Relaxed structures: P4/nmm LaOF(101) on P-3m1 La2O2Se(0001)

1 cell of LaOF(101) on 2 of La2O2Se(0001), with [010] along [11-20]; the film is strained by +0.4% and −0.3% in the plane and +0.1% along its normal. The learned potential PET-MAD placed the film on the substrate, for up to three pairs of terminations. DFT then relaxed up to 6 Å on each side of the interface, with the rest of the substrate held and the rest of the film rigid, and the same atoms of each slab alone.

The interface (12 F, 24 La, 24 O and 6 Se atoms), relaxed in r2SCAN+rVV10:
66
Lattice="4.074 0 0 0 7.0564 0 0 0 53.76" pbc="T T F"
O 4.072 2.351 7.082
O 2.035 5.879 7.082
La 2.034 1.176 7.627
La 4.071 4.704 7.627
Se 4.073 0.003 9.707
Se 2.036 3.531 9.707
La 0 2.352 11.78
La 2.037 5.88 11.78
O 2.037 1.176 12.411
O 0 4.704 12.411
O 0 2.352 14.181
O 2.037 5.88 14.181
La 2.037 1.176 14.811
La 0 4.704 14.811
Se 0 0 16.872
Se 2.037 3.528 16.872
La 0 2.352 18.933
La 2.037 5.88 18.933
O 2.037 1.176 19.563
O 0 4.704 19.563
O 0 2.352 21.333
O 2.037 5.88 21.333
La 2.037 1.176 21.966
La 4.074 4.705 21.965
Se 0 0.001 24.028
Se 2.037 3.527 24.017
La 0 2.348 26.058
La 2.037 5.881 26.109
O 0.001 4.66 26.716
O 2.038 1.232 26.752
O 2.038 5.842 28.435
F 0.001 2.393 28.534
La 0.001 4.852 29.182
La 2.038 1.012 29.343
F 2.038 3.526 30.108
O 0.001 7.035 30.073
O 2.038 1.143 31.759
F 0.002 4.677 31.751
La 0.001 0.127 32.476
La 2.038 3.328 32.702
O 0.002 2.311 33.42
F 2.038 5.836 33.423
O 2.038 3.463 35.085
F 0.001 6.994 35.084
La 0.002 2.453 35.807
La 2.038 5.642 36.025
O 0.002 4.632 36.749
F 2.038 1.101 36.752
F 0.001 2.259 38.412
O 2.038 5.784 38.414
La 0.002 4.774 39.136
La 2.038 0.907 39.353
F 2.038 3.422 40.08
O 0.002 6.954 40.077
O 2.038 1.049 41.742
F 0.001 4.58 41.741
La 4.073 0.036 42.468
La 2.037 3.234 42.685
O 0.002 2.229 43.421
F 2.04 5.735 43.438
O 2.038 3.378 45.043
F 0.002 6.892 45.003
La 4.073 2.364 45.789
La 2.04 5.522 45.993
F 2.039 0.971 46.665
O 0.001 4.56 46.678

The strained slab of P4/nmm LaOF(101) alone (12 F, 12 La and 12 O atoms), relaxed in r2SCAN+rVV10:
36
Lattice="4.074 0 0 0 7.0564 0 0 0 32" pbc="T T F"
F 0.003 2.409 6.931
O 2.039 5.852 6.923
La 0.002 4.892 7.6
La 2.039 1.002 7.798
O 0.002 7.046 8.534
F 2.04 3.526 8.571
F 0.002 4.686 10.14
O 2.039 1.139 10.164
La 0.002 0.126 10.903
La 2.039 3.334 11.109
O 0.003 2.316 11.838
F 2.038 5.841 11.841
O 2.038 3.468 13.503
F 0.001 6.999 13.502
La 0.002 2.458 14.225
La 2.038 5.647 14.443
F 2.038 1.106 15.169
O 0.003 4.637 15.166
F 0.001 2.264 16.83
O 2.038 5.789 16.831
La 0.002 4.779 17.554
La 2.038 0.912 17.771
F 2.038 3.427 18.498
O 0.003 6.958 18.495
O 2.038 1.054 20.16
F 0.001 4.585 20.159
La 4.073 0.041 20.886
La 2.037 3.239 21.102
O 0.002 2.234 21.839
F 2.04 5.74 21.856
F 0.002 6.897 23.421
O 2.038 3.383 23.461
La 4.073 2.369 24.207
La 2.04 5.527 24.411
F 2.039 0.976 25.082
O 0.001 4.565 25.096
